Relaxed structures: Im-3m Nb(110) on R-3m CdCl2(0001)

8 cells of Nb(110) on 5 of CdCl2(0001), with [001] along [10-10]; the film is strained by +3.0% and +0.9% in the plane and −3.1% along its normal. The learned potential PET-MAD placed the film on the substrate, for up to three pairs of terminations. DFT then relaxed up to 6 Å on each side of the interface, with the rest of the substrate held and the rest of the film rigid, and the same atoms of each slab alone.

The interface (Cd20Cl40Nb40), relaxed in r2SCAN+rVV10:
100
Lattice="0 6.6513 0 -9.6003 -3.3256 0 0 0 46.08" pbc="T T F"
Cl -7.683 -2.219 7.058
Cl -5.763 1.106 7.058
Cl -1.923 1.107 7.058
Cl -3.843 4.432 7.058
Cl -0.003 4.432 7.058
Cd -7.682 -0.001 8.502
Cd -3.842 -0.001 8.502
Cd -0.002 -0.001 8.502
Cd -5.762 3.325 8.502
Cd -1.922 3.325 8.502
Cl -5.763 -1.109 9.937
Cl -7.683 2.217 9.937
Cl -3.843 2.217 9.937
Cl -0.003 2.217 9.937
Cl -1.923 5.542 9.937
Cl -7.68 0 12.899
Cl -3.84 0 12.899
Cl 0 0 12.899
Cl -5.76 3.326 12.899
Cl -1.92 3.326 12.899
Cd -5.76 -1.109 14.339
Cd -7.68 2.217 14.339
Cd -3.84 2.217 14.339
Cd 0 2.217 14.339
Cd -1.92 5.543 14.339
Cl -7.68 -2.217 15.778
Cl -5.76 1.109 15.778
Cl -1.92 1.109 15.778
Cl -3.84 4.434 15.778
Cl 0 4.434 15.778
Cl -5.76 -1.109 18.691
Cl -7.68 2.217 18.691
Cl -3.84 2.217 18.691
Cl 0 2.217 18.691
Cl -1.92 5.543 18.691
Cd -7.68 -2.217 20.131
Cd -5.76 1.109 20.131
Cd -1.92 1.109 20.131
Cd -3.84 4.434 20.131
Cd 0 4.434 20.131
Cl -7.68 0 21.57
Cl -3.84 0 21.57
Cl 0 0 21.57
Cl -5.76 3.326 21.57
Cl -1.92 3.326 21.57
Cd -4.899 -0.461 24.183
Cl -6.502 1.478 24.429
Cl -0.073 2.885 24.464
Cl -3.159 4.433 24.489
Cl -6.663 -1.906 25.336
Cl -3.127 1.066 25.273
Cd -9.002 1.696 25.563
Cd -4.818 3.004 25.673
Cd -0.55 0.799 25.771
Cd -8.147 3.803 27.783
Cl -5.055 2.141 28.128
Cl -5.034 -1.196 28.174
Cl -8.184 0.482 28.23
Cl -1.738 2.184 28.155
Cl -1.744 5.474 28.167
Nb -5.825 0.456 29.983
Nb -0.987 0.481 29.986
Nb -5.834 3.798 29.992
Nb -0.989 3.81 29.982
Nb -3.399 2.134 30.141
Nb -3.394 5.463 30.128
Nb -8.206 -1.239 30.209
Nb -8.202 2.182 30.205
Nb -5.82 -1.185 32.305
Nb -8.201 0.481 32.347
Nb -3.397 0.48 32.321
Nb -5.819 2.141 32.304
Nb -0.99 2.141 32.309
Nb -3.409 3.802 32.321
Nb -0.988 5.474 32.313
Nb -8.205 3.808 32.356
Nb -8.204 -1.18 34.562
Nb -3.404 -1.18 34.562
Nb -5.804 0.483 34.562
Nb -1.004 0.483 34.562
Nb -8.204 2.146 34.562
Nb -3.404 2.146 34.562
Nb -5.804 3.809 34.562
Nb -1.004 3.809 34.562
Nb -5.804 -1.182 36.849
Nb -8.204 0.48 36.849
Nb -3.404 0.48 36.849
Nb -5.804 2.143 36.849
Nb -1.004 2.143 36.849
Nb -8.204 3.806 36.849
Nb -3.404 3.806 36.849
Nb -1.004 5.469 36.849
Nb -8.202 -1.188 39.012
Nb -5.802 0.475 39.012
Nb -1.002 0.475 39.012
Nb -8.202 2.138 39.012
Nb -3.402 2.138 39.012
Nb -5.802 3.801 39.012
Nb -1.002 3.801 39.012
Nb -3.402 5.463 39.012

The strained slab of Im-3m Nb(110) alone (Nb40), relaxed in r2SCAN+rVV10:
40
Lattice="0 6.6513 0 -9.6003 -3.3256 0 0 0 22.4" pbc="T T F"
Nb -8.221 -1.21 6.793
Nb -5.821 0.453 6.793
Nb -1.021 0.453 6.793
Nb -8.221 2.116 6.793
Nb -3.421 2.116 6.793
Nb -5.821 3.779 6.793
Nb -1.021 3.779 6.793
Nb -3.421 5.441 6.793
Nb -5.821 -1.208 8.937
Nb -8.221 0.455 8.937
Nb -3.421 0.455 8.937
Nb -5.821 2.118 8.937
Nb -1.02 2.118 8.937
Nb -8.221 3.781 8.937
Nb -3.421 3.781 8.937
Nb -1.02 5.444 8.937
Nb -8.221 -1.206 11.198
Nb -5.821 0.457 11.198
Nb -1.021 0.457 11.198
Nb -8.221 2.12 11.198
Nb -3.421 2.12 11.198
Nb -5.821 3.783 11.198
Nb -1.021 3.783 11.198
Nb -3.421 5.446 11.198
Nb -5.821 -1.208 13.485
Nb -8.221 0.454 13.485
Nb -3.421 0.454 13.485
Nb -5.821 2.117 13.485
Nb -1.021 2.117 13.485
Nb -8.221 3.78 13.485
Nb -3.421 3.78 13.485
Nb -1.021 5.443 13.485
Nb -8.219 -1.214 15.649
Nb -5.819 0.449 15.649
Nb -1.019 0.449 15.649
Nb -8.219 2.112 15.649
Nb -3.419 2.112 15.649
Nb -5.819 3.775 15.649
Nb -1.019 3.775 15.649
Nb -3.419 5.437 15.649
